Relaxed point defects in Ba3In2O5Cl2 (I4/mmm)

Each is one defect in a periodic cell, named by the atoms that it adds and removes. Nearby atoms may have rearranged, and its site needn't be the most stable one. Unless it was free, the lattice is the bulk crystal's, which may come from another functional.

One O vacancy (Ba15Cl10In10O24, charge +1, atomic moments summing to 0.6 μB), loosely relaxed in r2SCAN:
59
Lattice="4.2549 8.5098 0 8.5098 -4.2549 0 -2.1275 -2.1275 -12.5596" pbc="T T T"
In 4.198 -4.233 -10.519
In 0.059 -0.022 -10.515
In 4.296 0.005 -10.5
In 8.513 0.004 -10.5
In 4.216 4.253 -10.501
O 2.163 -0.058 -10.265
O 6.351 4.313 -10.276
O 8.395 -2.184 -10.212
O -0.126 -2.112 -10.156
O 4.388 -2.144 -10.164
O 6.421 0.058 -10.156
O 4.256 2.129 -10.201
O 8.619 2.188 -10.2
O 2.091 4.201 -10.143
Ba 2.131 -2.128 -8.501
Ba 2.129 2.111 -8.496
Ba 6.383 2.146 -8.495
Ba 6.397 -2.048 -8.407
Ba 10.621 2.05 -8.406
Cl -0.018 -0.013 -7.385
Cl 4.246 0.013 -7.391
Cl 8.505 0 -7.362
Cl 4.267 4.252 -7.386
Cl 8.528 4.266 -7.38
Cl 2.149 2.133 -5.167
Cl 2.145 -2.134 -5.149
Cl 6.36 -2.123 -5.146
Cl 6.375 2.138 -5.134
Cl 10.64 2.127 -5.14
Ba 0.006 0.003 -4.092
Ba 4.255 0.004 -4.069
Ba 8.51 0.002 -4.084
Ba 4.255 4.254 -4.064
Ba 8.515 4.261 -4.057
O 8.513 -2.127 -2.463
O 2.157 -0.003 -2.36
O 6.357 0.005 -2.35
O 8.516 2.133 -2.358
O 4.252 6.384 -2.371
O 2.137 4.254 -2.327
O 6.382 4.258 -2.329
O 10.636 4.261 -2.341
O 4.264 -2.125 -2.231
O 4.248 2.129 -2.248
In 6.409 -2.125 -2.08
In 2.104 2.128 -2.083
In 6.391 2.124 -2.089
In 10.64 2.131 -2.091
In 6.375 6.389 -2.087
Ba 4.255 0.006 -0.122
Ba 8.538 0.053 -0.083
Ba 8.47 4.235 -0.076
Ba 4.291 4.273 -0.081
Ba 4.234 8.465 -0.095
O 6.597 -2.069 -0.001
O 1.945 2.057 -0.003
O 6.485 2.148 -0.008
O 10.642 2.137 -0.007
O 6.267 6.366 -0.007

One In vacancy (Ba15Cl10In9O25, charge -2, atomic moments summing to 0.9 μB), relaxed in r2SCAN:
59
Lattice="4.2549 8.5098 0 8.5098 -4.2549 0 -2.1275 -2.1275 -12.5596" pbc="T T T"
O 4.032 -4.247 -12.551
O 4.261 -0.218 -12.551
O 0.232 0.005 -12.551
O 4.252 4.468 -12.553
O 8.506 -0.003 -12.493
Ba 2.127 -2.13 -12.345
In 4.268 -4.244 -10.506
In -0.005 -0.01 -10.506
In 4.245 0.007 -10.504
In 4.266 4.242 -10.506
In 8.507 -0.002 -10.446
O 6.387 -4.255 -10.202
O 8.508 -2.146 -10.158
O 6.364 0.001 -10.159
O 4.254 2.126 -10.193
O 8.511 2.145 -10.173
O 2.143 4.251 -10.177
O 0.05 -2.124 -10.12
O 4.211 -2.136 -10.106
O 2.135 -0.046 -10.108
O 6.377 4.297 -10.113
Ba 6.37 -2.138 -8.52
Ba 2.128 2.112 -8.524
Ba 10.656 2.131 -8.536
Ba 6.383 2.15 -8.523
Ba 2.126 -2.137 -8.414
Cl -0.009 0.005 -7.352
Cl 4.272 0.017 -7.376
Cl 8.506 0.006 -7.415
Cl 4.229 4.229 -7.354
Cl 8.537 4.243 -7.353
Cl 10.639 2.119 -5.302
Cl 2.155 -2.185 -5.175
Cl 6.441 -2.099 -5.201
Cl 2.068 2.104 -5.202
Cl 6.367 2.182 -5.206
Ba 4.259 0.004 -4.139
Ba -0.096 -0.093 -3.999
Ba 8.602 0.093 -4.008
Ba 8.595 4.157 -3.991
Ba 4.173 4.346 -3.991
O 4.237 -2.129 -2.456
O 2.126 0.013 -2.483
O 6.39 -0.014 -2.488
O 4.279 2.128 -2.455
O 8.369 2.14 -2.305
O 2.097 4.085 -2.312
O 6.384 4.253 -2.252
O 10.667 4.423 -2.305
O 4.4 6.366 -2.3
O 8.512 -2.128 -2.228
In 6.356 -2.041 -2.057
In 2.157 2.041 -2.057
In 6.322 2.107 -2.063
In 6.449 6.399 -2.064
Ba 8.714 0.208 -0.232
Ba 12.558 4.04 -0.226
Ba 8.707 4.056 -0.226
Ba 4.059 4.458 -0.225

One interstitial In atom (Ba15Cl10In11O25, charge +2, atomic moments summing to 0.8 μB), loosely relaxed in r2SCAN:
61
Lattice="4.2549 8.5098 0 8.5098 -4.2549 0 -2.1275 -2.1275 -12.5596" pbc="T T T"
O 8.502 -0.214 -12.533
O 0.038 0.45 -12.505
In 4.2 -4.324 -10.572
In 4.223 0.005 -10.638
In 4.332 4.303 -10.598
In 8.498 -0.091 -10.474
In 0.014 0.078 -10.483
O 4.137 -2.138 -10.418
O 4.377 2.129 -10.366
O 6.352 -4.219 -10.295
O 0.005 -2.069 -10.328
O 6.358 -0.1 -10.291
O 8.514 2.051 -10.262
O 2.171 4.219 -10.343
O 2.128 0.068 -10.154
O 6.39 4.256 -10.109
O 8.502 -2.116 -9.425
Ba 5.977 -2.148 -8.704
Ba 2.511 2.179 -8.682
Ba 10.648 2.126 -8.626
Ba 2.147 -2.135 -8.533
Ba 6.378 2.129 -8.538
Cl 4.26 0.008 -7.355
Cl 8.485 4.188 -7.405
Cl 4.289 4.332 -7.407
Cl -0.023 -0.408 -7.208
Cl 8.562 0.384 -7.249
In 8.493 -2.15 -6.944
Cl 6.403 -2.141 -5.252
Cl 2.08 2.122 -5.304
Cl 6.348 2.131 -5.169
Cl 2.145 -2.1 -5.142
Cl 10.645 2.152 -5.112
Ba 4.241 0.024 -4.088
Ba 8.498 4.23 -4.111
Ba 4.258 4.292 -4.128
Ba 8.497 0.059 -3.988
Ba 0.01 -0.053 -3.907
O 4.279 -2.124 -2.544
O 2.133 4.265 -2.496
O 6.367 -0.007 -2.351
O 4.218 2.156 -2.45
O 6.376 4.267 -2.41
O 8.499 -2.115 -2.301
O 2.138 0.052 -2.253
O 8.489 2.118 -2.303
O 10.643 4.219 -2.308
In 6.34 2.143 -2.165
O 4.282 6.399 -2.236
In 6.357 -2.147 -2.096
In 10.628 2.094 -2.066
In 6.439 6.392 -2.128
In 2.131 2.178 -1.999
Ba 4.347 4.31 -0.197
Ba 4.293 -0.019 -0.079
Ba 8.425 0.02 -0.138
O 6.265 2.148 -0.104
Ba 8.497 4.199 -0.088
O 6.612 6.359 -0.071
O 6.19 -2.21 -0.047
Ba 12.711 4.187 -0.005

O in place of one Ba atom (Ba14Cl10In10O26, charge -2), loosely relaxed in r2SCAN:
60
Lattice="4.2549 8.5098 0 8.5098 -4.2549 0 -2.1275 -2.1275 -12.5596" pbc="T T T"
O 5.014 -4.391 -12.556
Ba 2.001 -2.012 -12.551
In 4.307 -4.327 -10.458
In -0.036 -0.022 -10.523
In 4.27 -0.048 -10.49
In 8.607 0.006 -10.533
In 4.307 4.251 -10.537
O 6.416 -0.035 -10.279
O 4.283 -2.183 -10.229
O 0.123 -2.14 -10.19
O 2.142 -0.027 -10.2
O 4.294 2.08 -10.211
O 2.204 4.148 -10.152
O 8.546 -2.135 -10.114
O 8.482 2.083 -10.106
O 6.421 -4.226 -9.98
O 6.418 4.212 -9.992
Ba 10.704 2.079 -8.569
Ba 2.162 -2.158 -8.483
Ba 6.434 -2.119 -8.486
Ba 2.162 2.079 -8.501
Ba 6.387 2.079 -8.486
Cl 4.284 -0.044 -7.395
Cl 8.564 -0.009 -7.378
Cl 4.277 4.222 -7.355
Cl 8.561 4.213 -7.364
Cl 0.037 -0.036 -7.342
Cl 2.154 -2.159 -5.217
Cl 6.436 -2.164 -5.214
Cl 2.164 2.084 -5.219
Cl 6.407 2.08 -5.185
Cl 10.694 2.111 -5.214
Ba 4.295 -0.034 -4.087
Ba 8.559 0.013 -4.095
Ba 4.29 4.207 -4.072
Ba 8.516 4.2 -4.094
Ba 0.06 -0.05 -4.005
O 4.289 -2.177 -2.592
O 8.545 -2.098 -2.585
O 2.157 4.244 -2.457
O 10.606 4.209 -2.467
O 2.248 -0.016 -2.391
O 4.268 2.093 -2.381
O 6.425 4.205 -2.366
O 4.332 6.273 -2.427
O 6.421 -0.056 -2.345
O 8.543 2.084 -2.289
In 6.432 -2.202 -2.114
In 6.392 2.08 -2.087
In 2.093 2.098 -2.049
In 10.738 2.131 -2.042
In 6.436 6.376 -2.039
O 5.595 -2.12 -0.019
Ba 8.571 0.05 -0.026
O 10.621 1.846 -0.008
O 6.345 2.073 -0.008
O 2.297 2.371 -0.006
Ba 8.49 4.096 -0.018
Ba 4.29 4.294 0.001
O 6.723 6.182 -0.008

O in place of one Ba atom (Ba14Cl10In10O26, charge -4), loosely relaxed in r2SCAN:
60
Lattice="4.2549 8.5098 0 8.5098 -4.2549 0 -2.1275 -2.1275 -12.5596" pbc="T T T"
O 3.632 -4.36 -12.548
Ba 6.347 -1.815 -12.474
In -0.132 -0.083 -10.716
In 4.344 -4.338 -10.637
In 4.18 0.005 -10.48
In 8.558 0.042 -10.527
In 4.235 4.28 -10.542
O 4.302 -2.157 -10.294
O 8.449 -2.15 -10.257
O 6.362 0.024 -10.221
O 0.018 -2.148 -10.12
O 4.225 2.124 -10.141
O 8.471 2.105 -10.062
O 2.127 4.163 -10.102
O 6.373 4.226 -10.077
O 2.1 -0.02 -10.039
O 6.371 -4.251 -9.943
Ba 2.145 -2.166 -8.546
Ba 6.374 -2.117 -8.52
Ba 2.076 2.072 -8.52
Ba 6.354 2.132 -8.508
Ba 10.64 2.091 -8.524
Cl -0.025 -0.043 -7.377
Cl 4.26 -0.029 -7.391
Cl 8.495 -0.017 -7.394
Cl 4.234 4.234 -7.339
Cl 8.517 4.236 -7.338
Cl 2.109 -2.211 -5.262
Cl 6.353 -2.126 -5.327
Cl 2.178 2.044 -5.341
Cl 6.42 2.098 -5.213
Cl 10.613 2.072 -5.213
Ba 0.016 -0.129 -4.186
Ba 8.519 0.012 -4.111
Ba 4.278 -0.081 -4.013
Ba 4.194 4.087 -4.019
Ba 8.533 4.333 -4.009
O 8.542 -2.204 -3.061
O 4.354 1.992 -2.49
O 4.238 6.222 -2.495
O 4.139 -2.123 -2.436
O 2.12 -0.007 -2.404
O 6.364 4.218 -2.396
O 10.653 4.236 -2.434
O 8.525 2.17 -2.339
O 2.07 4.194 -2.303
O 6.534 -0.104 -2.179
In 6.393 2.084 -2.095
In 6.311 6.394 -2.061
In 10.685 2.139 -2.046
In 6.923 -2.294 -1.694
In 1.717 2.016 -1.738
O 8.595 -2.148 -0.348
Ba 4.274 -0.076 -0.277
Ba 4.26 4.291 -0.055
Ba 8.446 4.261 -0.104
O 10.567 1.988 -0.003
O 2.864 2.126 -0.004
O 6.343 2.208 0.001
O 6.477 6.123 -0.011

O in place of one Ba atom (Ba14Cl10In10O26, charge -3, atomic moments summing to 0.8 μB), loosely relaxed in r2SCAN:
60
Lattice="4.2549 8.5098 0 8.5098 -4.2549 0 -2.1275 -2.1275 -12.5596" pbc="T T T"
O 3.664 -4.307 -12.524
Ba 6.331 -1.944 -12.461
O 8.397 -0.216 -12.548
O 4.221 0.023 -12.548
O 0.627 0.08 -12.533
Ba 2.147 2.212 -12.544
In 4.264 -4.321 -10.575
In -0.022 -0.044 -10.6
In 4.2 -0.001 -10.466
In 8.551 0.032 -10.516
In 4.254 4.287 -10.529
O 4.276 -2.152 -10.252
O 6.378 -4.203 -10.15
O 8.493 -2.135 -10.179
O 6.365 0 -10.212
O 4.235 2.124 -10.173
O 0.06 -2.133 -10.121
O 8.448 2.103 -10.081
O 2.142 4.172 -10.142
O 2.125 -0.007 -10.012
O 6.366 4.233 -10.028
Ba 10.646 2.117 -8.6
Ba 2.151 -2.16 -8.485
Ba 6.384 -2.128 -8.523
Ba 2.109 2.106 -8.482
Ba 6.348 2.119 -8.485
Cl -0.034 -0.04 -7.381
Cl 4.272 -0.033 -7.379
Cl 8.511 0.002 -7.402
Cl 8.543 4.222 -7.376
Cl 4.225 4.259 -7.35
Cl 6.386 -2.162 -5.293
Cl 2.15 2.053 -5.279
Cl 2.129 -2.204 -5.214
Cl 6.388 2.107 -5.193
Cl 10.629 2.078 -5.233
Ba 0.014 -0.136 -4.111
Ba 8.503 0.036 -4.106
Ba 4.295 -0.076 -4.039
Ba 4.208 4.138 -4.04
Ba 8.52 4.266 -4.045
O 8.509 -2.177 -2.959
O 4.259 2.032 -2.452
O 10.618 4.194 -2.462
O 4.264 -2.162 -2.433
O 2.182 -0.037 -2.423
O 2.069 4.196 -2.371
O 6.379 4.22 -2.379
O 4.257 6.225 -2.433
O 8.503 2.133 -2.327
O 6.45 -0.072 -2.235
In 6.355 2.093 -2.077
In 6.363 6.378 -2.051
In 10.675 2.114 -2.027
In 6.597 -2.262 -1.87
In 1.937 2.042 -1.878
O 8.534 -2.286 -0.734
Ba 4.227 -0.046 -0.158
Ba 8.478 4.231 -0.055
O 6.568 6.158 -0.004

O in place of one Ba atom (Ba14Cl10In10O26, charge +1, atomic moments summing to 0.9 μB), loosely relaxed in r2SCAN:
60
Lattice="4.2549 8.5098 0 8.5098 -4.2549 0 -2.1275 -2.1275 -12.5596" pbc="T T T"
Ba 2.19 2.108 -12.552
Ba 6.312 2.098 -12.552
O 4.35 -4.17 -12.518
O 4.316 0.036 -12.539
O -0.15 0.053 -12.519
O 8.4 0.073 -12.529
O 4.324 4.144 -12.533
In 4.125 -4.067 -10.48
O 0.22 -2.157 -10.483
In 8.522 -0.162 -10.453
In 0.084 -0.084 -10.45
In 4.326 0.037 -10.455
O 2.072 3.968 -10.484
In 4.193 4.261 -10.426
O 8.237 -2.29 -10.182
O 2.194 0.038 -10.218
O 6.488 0.209 -10.162
O 8.862 2.249 -10.155
O 6.386 4.143 -10.175
O 6.245 -4.642 -10.063
O 4.415 -2.062 -10.104
O 4.298 2.131 -10.126
O 10.217 2.494 -9.71
Ba 2.135 2.136 -8.463
Ba 2.08 -2.109 -8.439
Ba 6.386 -2.127 -8.293
Ba 6.385 2.161 -8.337
Cl 8.537 0.001 -7.495
Cl 4.21 4.295 -7.484
Cl 0.001 -0.023 -7.449
Cl 8.465 4.313 -7.417
Cl 4.253 0.008 -7.349
Cl 2.117 -2.115 -5.097
Cl 6.39 -2.115 -5.09
Cl 2.136 2.115 -5.114
Cl 6.354 2.136 -5.098
Cl 10.657 2.146 -5.014
Ba -0.006 0.005 -4.067
Ba 8.519 0.018 -4.122
Ba 4.235 4.259 -4.07
Ba 8.524 4.257 -4.087
Ba 4.256 -0.001 -4.043
O 8.514 -2.109 -2.377
O 6.401 0.008 -2.358
O 6.37 4.24 -2.374
O 4.269 -2.116 -2.32
O 2.131 -0.009 -2.259
O 4.237 2.101 -2.273
O 8.507 2.126 -2.348
O 2.122 4.262 -2.319
O 10.654 4.277 -2.301
O 4.263 6.389 -2.265
In 6.381 2.125 -2.06
In 10.636 2.142 -2.061
In 6.396 -2.117 -2.044
In 2.11 2.138 -2.036
In 6.395 6.353 -2.044
Ba 4.176 0.001 -0.068
Ba 8.554 0.047 -0.121
Ba 4.295 8.415 -0.045

O in place of one In atom (Ba15Cl10In9O26, charge +1), loosely relaxed in r2SCAN:
60
Lattice="4.2549 8.5098 0 8.5098 -4.2549 0 -2.1275 -2.1275 -12.5596" pbc="T T T"
Ba 2.085 -2.212 -12.368
Ba 6.331 -2.152 -12.403
In 4.253 -4.263 -10.501
In -0.032 -0.017 -10.52
In 4.218 0.003 -10.502
In 4.272 4.205 -10.513
In 8.467 -0.038 -10.436
O 8.494 2.098 -10.369
O 2.1 4.228 -10.418
O 0.018 -2.155 -10.289
O 6.364 -4.227 -10.209
O 4.24 -2.116 -10.159
O 2.092 -0.039 -10.247
O 6.359 -0.02 -10.236
O 4.207 2.104 -10.161
O 8.48 -2.138 -10.133
O 6.398 4.259 -10.149
Ba 10.65 2.122 -8.608
Ba 2.121 -2.137 -8.458
Ba 6.348 -2.148 -8.454
Ba 2.101 2.085 -8.499
Ba 6.36 2.131 -8.514
Cl 8.516 0.027 -7.505
Cl 4.204 4.245 -7.451
Cl -0.02 -0.04 -7.386
Cl 4.238 0.016 -7.404
Cl 8.521 4.196 -7.428
Cl 10.622 2.067 -5.29
Cl 2.189 -2.174 -5.191
Cl 6.405 -2.097 -5.21
Cl 2.072 2.173 -5.112
Cl 6.387 2.196 -5.144
Ba 4.185 0.027 -4.15
Ba 8.451 0.008 -4.237
Ba 8.693 4.244 -4.063
Ba 4.276 4.389 -4.085
Ba -0.083 -0.122 -3.954
O 4.286 -2.067 -2.505
O 6.378 0.119 -2.537
O 8.565 -1.941 -2.429
O 4.072 2.374 -2.386
O 6.691 4.064 -2.363
O 2.102 -0.044 -2.295
O 10.472 0.381 -2.257
O 8.874 1.99 -2.153
O 10.697 4.454 -2.23
O 4.484 6.213 -2.25
In 6.398 -2 -2.077
In 6.513 6.299 -2.072
O 10.227 1.709 -1.963
In 2.054 1.989 -2.009
In 6.141 2.112 -2.049
Ba 12.558 3.938 -0.226
Ba 8.606 4.19 -0.095
O 6.308 -1.865 -0.006
O 6.436 2.034 -0.024
O 10.59 1.982 -0.014
O 2.128 2.418 -0.013
Ba 4.183 4.332 -0.02
O 6.65 6.271 0.001

O in place of one In atom (Ba15Cl10In9O26, charge -1), loosely relaxed in r2SCAN:
60
Lattice="4.2549 8.5098 0 8.5098 -4.2549 0 -2.1275 -2.1275 -12.5596" pbc="T T T"
O 4.161 -4.039 -12.558
O 4.29 4.393 -12.555
Ba 6.462 -2.079 -12.448
O 8.565 0.019 -12.438
Ba 2.09 -2.168 -12.35
In 4.265 -4.234 -10.497
In -0.003 0.004 -10.514
In 4.248 0.023 -10.525
In 4.274 4.23 -10.504
In 8.522 0.01 -10.404
O 6.388 -4.198 -10.208
O 0.062 -2.107 -10.203
O 2.132 -0.024 -10.215
O 6.37 -0.008 -10.176
O 4.258 2.118 -10.182
O 8.506 2.168 -10.199
O 2.164 4.249 -10.163
O 6.387 4.31 -10.151
O 4.237 -2.107 -10.123
O 8.504 -2.137 -10.132
Ba 10.677 2.156 -8.583
Ba 6.367 -2.127 -8.476
Ba 2.135 2.116 -8.518
Ba 6.381 2.156 -8.528
Ba 2.134 -2.116 -8.444
Cl 0.022 0.012 -7.355
Cl 4.254 0.039 -7.373
Cl 8.509 0.025 -7.448
Cl 4.255 4.242 -7.389
Cl 8.521 4.243 -7.38
Cl 10.648 2.091 -5.427
Cl 2.172 -2.219 -5.192
Cl 6.378 -2.112 -5.225
Cl 2.059 2.164 -5.155
Cl 6.367 2.195 -5.14
Ba 8.472 0.002 -4.163
Ba 4.161 0.018 -4.143
Ba 4.207 4.381 -4.055
Ba -0.119 -0.135 -3.963
Ba 8.688 4.173 -4.014
O 6.303 0.065 -2.568
O 10.039 1.478 -2.611
O 4.255 -2.094 -2.51
O 8.516 -2.045 -2.428
O 2.093 -0.01 -2.403
O 4.113 2.33 -2.404
O 6.667 4.075 -2.294
O 10.654 4.437 -2.259
O 4.481 6.238 -2.326
In 6.372 -2.018 -2.068
O 10.463 0.156 -2.102
O 8.693 1.857 -2.129
In 2.048 2.034 -2.059
In 6.198 2.079 -2.055
In 6.502 6.315 -2.058
Ba 8.768 4.001 -0.187
Ba 12.582 3.973 -0.242
Ba 4.027 4.48 -0.13
O 6.477 1.907 -0.03
O 2.189 2.312 -0.025

O in place of one In atom (Ba15Cl10In9O26, charge -3), loosely relaxed in r2SCAN:
60
Lattice="4.2549 8.5098 0 8.5098 -4.2549 0 -2.1275 -2.1275 -12.5596" pbc="T T T"
O 0.205 0.034 -12.551
O 4.089 -4.156 -12.519
O 8.661 -0.068 -12.497
O 3.789 0 -12.519
O 4.401 4.189 -12.546
Ba 2.084 -2.13 -12.395
Ba 6.538 2.231 -12.434
In 4.326 -4.197 -10.482
In 0.013 0.008 -10.508
In 4.23 0.015 -10.517
In 8.537 -0.024 -10.478
In 4.256 4.242 -10.486
O 0.067 -2.137 -10.186
O 6.371 0.049 -10.242
O 8.51 2.155 -10.224
O 6.417 -4.244 -10.135
O 4.218 -2.099 -10.096
O 8.519 -2.14 -10.098
O 4.309 2.127 -10.126
O 2.166 4.247 -10.116
O 6.409 4.271 -10.137
O 2.119 -0.044 -10.008
Ba 10.671 2.133 -8.566
Ba 6.392 -2.11 -8.54
Ba 2.146 2.1 -8.505
Ba 6.416 2.15 -8.495
Ba 2.132 -2.139 -8.424
Cl 8.518 0.007 -7.466
Cl -0.017 -0.015 -7.355
Cl 4.316 0.008 -7.381
Cl 4.271 4.233 -7.375
Cl 8.554 4.252 -7.385
Cl 10.656 2.098 -5.389
Cl 2.125 1.979 -5.278
Cl 2.204 -2.173 -5.201
Cl 6.414 -2.161 -5.245
Cl 6.472 2.109 -5.192
Ba 8.667 -0.124 -4.164
Ba 4.306 -0.041 -4.125
Ba -0.097 -0.127 -3.969
Ba 4.185 4.33 -4.041
Ba 8.667 4.122 -3.85
O 9.017 1.833 -2.675
O 4.269 2.02 -2.586
O 4.28 -2.069 -2.408
O 2.146 -0.031 -2.414
O 6.557 0.052 -2.445
O 2.248 4.007 -2.397
O 6.298 4.22 -2.441
O 8.548 -2.133 -2.334
O 10.688 4.458 -2.267
O 4.429 6.39 -2.313
In 2.172 1.999 -2.081
In 6.472 6.345 -2.094
In 6.424 -2.015 -2.033
In 6.231 2.123 -2.015
O 8.259 2.515 -1.619
Ba 8.933 0.241 -0.469
Ba 12.504 3.986 -0.363
Ba 4.146 4.4 -0.322

O in place of one In atom (Ba15Cl10In9O26, charge -2, atomic moments summing to 0.9 μB), loosely relaxed in r2SCAN:
60
Lattice="4.2549 8.5098 0 8.5098 -4.2549 0 -2.1275 -2.1275 -12.5596" pbc="T T T"
O 4.084 -4.141 -12.532
O 8.58 -0.094 -12.507
O 3.962 -0.035 -12.537
O 0.172 0.12 -12.549
Ba 6.514 2.193 -12.462
O 4.416 4.191 -12.546
Ba 2.078 -2.122 -12.392
In 4.299 -4.208 -10.487
In 0.011 -0.001 -10.497
In 4.233 0.009 -10.499
In 8.526 -0.018 -10.478
In 4.267 4.242 -10.488
O 6.404 -4.231 -10.18
O 0.072 -2.132 -10.191
O 6.369 0.027 -10.236
O 8.498 2.15 -10.246
O 2.162 4.243 -10.171
O 4.224 -2.107 -10.102
O 8.507 -2.142 -10.124
O 2.123 -0.041 -10.059
O 4.303 2.122 -10.139
O 6.403 4.263 -10.133
Ba 10.663 2.131 -8.586
Ba 6.388 -2.124 -8.536
Ba 2.14 2.107 -8.526
Ba 6.407 2.145 -8.496
Ba 2.138 -2.133 -8.432
Cl 8.514 -0.001 -7.472
Cl -0.013 -0.017 -7.365
Cl 4.305 0.015 -7.372
Cl 4.265 4.227 -7.368
Cl 8.547 4.247 -7.388
Cl 10.644 2.081 -5.384
Cl 2.128 1.987 -5.263
Cl 2.205 -2.165 -5.189
Cl 6.397 -2.14 -5.248
Cl 6.498 2.127 -5.126
Ba 8.611 -0.159 -4.211
Ba 4.275 0.001 -4.119
Ba -0.092 -0.14 -3.962
Ba 8.682 4.211 -3.952
Ba 4.198 4.35 -4.015
O 9.224 1.838 -2.694
O 6.548 0.069 -2.472
O 4.223 2.113 -2.52
O 4.285 -2.041 -2.45
O 2.14 -0.011 -2.364
O 2.148 4.089 -2.397
O 6.462 4.183 -2.39
O 8.527 -2.134 -2.33
O 10.66 4.448 -2.289
O 4.452 6.334 -2.309
In 2.128 2.036 -2.061
In 6.496 6.356 -2.077
In 6.409 -2.01 -2.038
In 6.232 2.115 -2.032
O 8.398 2.388 -1.742
Ba 12.459 3.958 -0.34
Ba 8.816 0.108 -0.206
Ba 4.132 4.42 -0.248

Cl in place of one Ba atom (Ba14Cl11In10O25, charge +1), loosely relaxed in r2SCAN:
60
Lattice="4.2549 8.5098 0 8.5098 -4.2549 0 -2.1275 -2.1275 -12.5596" pbc="T T T"
O 4.333 -4.344 -12.529
O -0.007 -0.085 -12.534
O 4.164 0.037 -12.548
O 8.582 0.065 -12.55
O 4.152 4.182 -12.534
In 4.225 -4.201 -10.468
In 0.044 0.018 -10.464
In 4.235 0.017 -10.466
In 8.437 -0.038 -10.483
In 4.278 4.18 -10.467
O 6.373 0.181 -10.252
O 4.409 -2.122 -10.243
O 8.49 -2.132 -10.195
O 2.11 -0.163 -10.17
O 6.382 4.254 -10.21
O 6.401 -4.431 -10.08
O -0.175 -2.179 -10.11
O 4.104 2.13 -10.109
O 2.084 4.429 -10.066
O 8.692 2.143 -10.048
Cl 10.619 2.107 -9.903
Ba 6.377 -2.175 -8.387
Ba 2.067 -2.148 -8.38
Ba 6.411 2.132 -8.373
Ba 2.093 2.169 -8.357
Cl -0.006 -0.007 -7.432
Cl 4.245 -0.016 -7.39
Cl 8.449 -0.029 -7.407
Cl 4.258 4.228 -7.403
Cl 8.479 4.284 -7.431
Cl 2.139 -2.129 -5.133
Cl 6.349 -2.12 -5.122
Cl 2.126 2.112 -5.121
Cl 6.37 2.096 -5.096
Cl 10.603 2.096 -5.045
Ba -0.03 -0.022 -4.162
Ba 8.498 -0.017 -4.077
Ba 8.507 4.237 -4.096
Ba 4.243 4.258 -4.102
Ba 4.241 -0.013 -4.042
O 8.496 -2.146 -2.368
O 2.1 -0.014 -2.355
O 6.38 4.247 -2.363
O 10.626 4.25 -2.372
O 4.25 6.374 -2.37
O 4.242 -2.139 -2.294
O 6.37 -0.011 -2.261
O 4.235 2.118 -2.339
O 8.489 2.106 -2.25
O 2.114 4.239 -2.277
In 6.363 -2.141 -2.062
In 2.113 2.119 -2.072
In 6.36 2.129 -2.08
In 10.624 2.115 -2.105
In 6.378 6.367 -2.072
Ba -0.015 -0.021 -0.373
Ba 8.468 0.019 -0.108
Ba 4.281 0.05 -0.054
Ba 4.247 4.243 -0.125
Ba 8.479 4.213 -0.111

Cl in place of one Ba atom (Ba14Cl11In10O25, charge +3), loosely relaxed in r2SCAN:
60
Lattice="4.2549 8.5098 0 8.5098 -4.2549 0 -2.1275 -2.1275 -12.5596" pbc="T T T"
O 4.229 0.025 -12.552
O 4.339 -4.339 -12.497
O -0.127 -0.037 -12.502
O 8.639 0.023 -12.524
O 4.171 4.289 -12.503
In 4.202 -4.122 -10.469
In 8.395 -0.065 -10.493
In 4.253 0.011 -10.488
In 0.114 0.073 -10.474
In 4.309 4.126 -10.471
O 6.394 0.394 -10.253
O 4.618 -2.111 -10.2
O 2.117 -0.383 -10.239
O -0.504 -2.17 -10.097
O 8.505 -2.122 -10.077
O 3.918 2.122 -10.138
O 9.017 2.165 -10.09
O 6.382 4.269 -10.121
O 6.424 -4.723 -10.035
O 2.084 4.718 -10.039
Cl 10.636 2.126 -9.574
Ba 2.143 -2.16 -8.294
Ba 6.417 -2.13 -8.278
Ba 2.079 2.146 -8.269
Ba 6.356 2.17 -8.298
Cl -0.004 -0.054 -7.518
Cl 8.496 0.067 -7.505
Cl 8.554 4.232 -7.535
Cl 4.208 4.29 -7.513
Cl 4.253 0.005 -7.424
Cl 2.156 -2.134 -5.106
Cl 6.373 -2.112 -5.099
Cl 2.132 2.126 -5.094
Cl 6.37 2.129 -5.077
Cl 10.62 2.116 -5.028
Ba -0.006 -0.012 -4.145
Ba 8.506 -0.004 -4.095
Ba 4.251 4.277 -4.104
Ba 8.523 4.259 -4.096
Ba 4.25 -0.007 -4.046
O 8.497 -2.134 -2.352
O 4.259 -2.128 -2.275
O 2.127 0.007 -2.308
O 6.377 -0.002 -2.261
O 4.239 2.129 -2.271
O 8.512 2.123 -2.255
O 2.127 4.248 -2.298
O 6.389 4.262 -2.302
O 10.635 4.251 -2.314
O 4.276 6.385 -2.34
In 6.377 -2.135 -2.059
In 2.108 2.137 -2.064
In 6.377 2.135 -2.091
In 10.65 2.116 -2.104
In 6.398 6.388 -2.066
Ba -0.006 -0.008 -0.364
Ba 8.46 0.02 -0.225
Ba 4.28 0.081 -0.188
Ba 8.497 4.189 -0.216
Ba 4.297 4.253 -0.237
